Relaxed structures: R-3m BaTiF6(10-10) on P43212 ZnP2(001)

1 cell of BaTiF6(10-10) on 2 of ZnP2(001), with [1-210] along [110]; the film is strained by −0.8% and −3.0% in the plane and +2.1% along its normal. The learned potential PET-MAD placed the film on the substrate, for up to three pairs of terminations. DFT then relaxed up to 6 Å on each side of the interface, with the rest of the substrate held and the rest of the film rigid, and the same atoms of each slab alone.

The interface (9 Ba, 54 F, 32 P, 9 Ti and 16 Zn atoms), relaxed in r2SCAN+rVV10:
120
Lattice="5.0366 5.0366 0 -5.0366 5.0366 0 0 0 51.84" pbc="T T F"
P -1.406 6.048 6.633
P 3.63 6.048 6.633
Zn -3.005 4.403 7.04
Zn 2.032 4.403 7.04
P 0.034 0.035 8.028
P 0.034 5.072 8.028
P -2.405 7.429 7.982
P 2.632 7.429 7.982
P 0.971 1.59 9.226
P 0.971 6.626 9.226
Zn -0.698 3.268 9.372
Zn -0.698 8.305 9.372
Zn -3.293 5.718 11.225
Zn 1.743 5.718 11.225
P -1.606 4.037 11.379
P 3.431 4.037 11.379
P -0.042 4.94 12.573
P -2.477 7.459 12.608
P 2.56 7.459 12.608
P -0.042 9.977 12.573
P -0.913 1.519 13.802
P -0.913 6.556 13.802
Zn 0.775 3.2 13.956
Zn 0.775 8.236 13.956
Zn -1.837 5.811 15.817
Zn 3.2 5.811 15.817
P -3.518 4.124 15.971
P 1.519 4.124 15.971
P 2.422 2.56 17.165
P -0.096 4.995 17.199
P 4.94 4.995 17.199
P 2.422 7.597 17.165
P -1.003 3.439 18.403
P -0.998 8.469 18.41
Zn 0.68 6.78 18.541
Zn 0.677 1.747 18.553
Zn 3.292 4.341 20.439
Zn -1.773 4.383 20.394
P 1.588 6.013 20.55
P -3.476 6.047 20.594
P -2.577 2.634 21.748
P 0.044 0.06 21.827
P 2.393 2.654 21.841
P 0.052 5.065 21.762
Zn -0.631 7.059 22.739
Zn -0.66 2.01 22.922
P 1.07 8.618 23.108
P 1.016 3.656 23.19
F -1.575 1.676 24.814
F 0.926 0.936 25.541
F -0.841 9.209 25.681
Ti -0.729 0.846 26.306
Ba -3.277 3.402 26.396
F -0.652 2.638 26.996
F 2.536 5.827 27.035
F 2.46 2.617 27.101
F -1.776 5.124 27.643
F 0.012 6.902 27.594
F 0.032 0.197 27.874
Ti -1.669 6.827 28.446
Ba 0.87 4.288 28.522
F -3.318 3.389 29.185
F -3.3 6.7 29.341
F -1.468 8.493 29.254
F -0.818 2.734 29.885
F 2.443 5.944 29.92
F -0.819 5.98 29.9
Ba 0.029 0.112 30.665
Ti -2.504 2.614 30.676
F 0.873 4.23 31.343
F -2.449 4.324 31.434
F 0.844 7.49 31.438
F 1.642 1.752 32.066
F 3.386 3.617 32.061
F -1.68 1.845 32.157
Ti 1.695 3.457 32.833
Ba -0.824 5.977 32.834
F 0.034 0.033 33.508
F 0.005 3.293 33.604
F 1.748 5.164 33.599
F -2.49 4.457 34.227
F 0.803 7.628 34.231
F 2.517 2.684 34.323
Ba -1.664 1.78 35
Ti -4.181 4.297 34.998
F -0.806 5.909 35.674
F 0.909 0.967 35.765
F -0.835 9.169 35.769
F -0.037 3.43 36.397
F 1.707 5.296 36.393
F -3.359 3.524 36.488
Ba 2.534 2.619 37.165
Ti 0.016 5.136 37.164
F -1.645 1.712 37.839
F -1.674 4.972 37.935
F 0.069 6.843 37.931
F 0.867 1.099 38.558
F 4.16 4.27 38.562
F 0.838 4.363 38.654
Ti -0.822 0.941 39.316
Ba -3.344 3.443 39.387
F -0.724 2.64 40.088
F 2.525 2.644 40.1
F 2.533 5.856 40.112
F -1.845 5.177 40.703
F -0.018 6.977 40.713
F -0.013 0.152 40.812
Ba 0.816 4.331 41.51
Ti -1.676 6.825 41.551
F -3.299 3.405 42.243
F 1.67 1.709 42.378
F 3.453 3.48 42.379
F -0.834 5.969 42.913
F -0.826 2.814 43.009
F 2.338 5.97 43.021
Ba -0.027 0.142 43.547
Ti -2.566 2.679 43.844
F -2.521 4.381 44.52
F 0.773 7.647 44.518
F -1.643 1.773 45.167

The strained slab of R-3m BaTiF6(10-10) alone (9 Ba, 54 F and 9 Ti atoms), relaxed in r2SCAN+rVV10:
72
Lattice="5.0366 5.0366 0 -5.0366 5.0366 0 0 0 33.6" pbc="T T F"
F -1.685 1.758 6.657
F -4.099 5.963 7.284
F -0.822 9.232 7.359
Ti -0.753 0.881 7.99
Ba -3.302 3.406 8.258
F -0.622 2.638 8.782
F 2.551 5.795 8.84
F 2.503 2.611 8.892
F -1.765 5.106 9.444
F 0.027 6.873 9.405
F 0.006 0.181 9.586
Ti -1.661 6.808 10.25
Ba 0.887 4.271 10.316
F -3.324 3.389 10.982
F -3.304 6.679 11.118
F -1.463 8.469 11.066
F -0.826 2.734 11.684
F 2.437 5.944 11.723
F -0.818 5.961 11.704
Ba 0.02 0.113 12.433
Ti -2.506 2.611 12.484
F 0.87 4.227 13.143
F -2.452 4.322 13.234
F 0.841 7.488 13.239
F 1.639 1.749 13.866
F 3.382 3.615 13.862
F -1.683 1.842 13.958
Ti 1.692 3.454 14.633
Ba -0.827 5.974 14.635
F 0.031 0.03 15.309
F 0.002 3.291 15.404
F 1.745 5.161 15.4
F -2.494 4.454 16.028
F 0.8 7.625 16.032
F 2.514 2.681 16.123
Ba -1.667 1.777 16.8
Ti -4.184 4.294 16.799
F -0.809 5.906 17.474
F 0.905 0.964 17.566
F -0.838 9.167 17.57
F -0.04 3.428 18.198
F 1.704 5.293 18.193
F -3.362 3.521 18.289
Ba 2.53 2.616 18.966
Ti 0.013 5.133 18.965
F -1.648 1.709 19.64
F -1.677 4.969 19.735
F 0.066 6.84 19.731
F 0.864 1.096 20.359
F 4.157 4.267 20.363
F 0.835 4.36 20.454
Ti -0.825 0.939 21.117
Ba -3.347 3.44 21.187
F -0.727 2.637 21.889
F 2.522 2.642 21.901
F 2.53 5.853 21.913
F -1.848 5.174 22.504
F -0.021 6.974 22.514
F -0.017 0.149 22.613
Ba 0.813 4.328 23.31
Ti -1.679 6.823 23.352
F -3.302 3.402 24.044
F 1.667 1.706 24.179
F 3.45 3.477 24.18
F -0.837 5.966 24.714
F -0.829 2.811 24.81
F 2.335 5.967 24.821
Ba -0.03 0.14 25.348
Ti -2.569 2.676 25.644
F -2.524 4.378 26.321
F 0.77 7.644 26.319
F -1.646 1.77 26.968
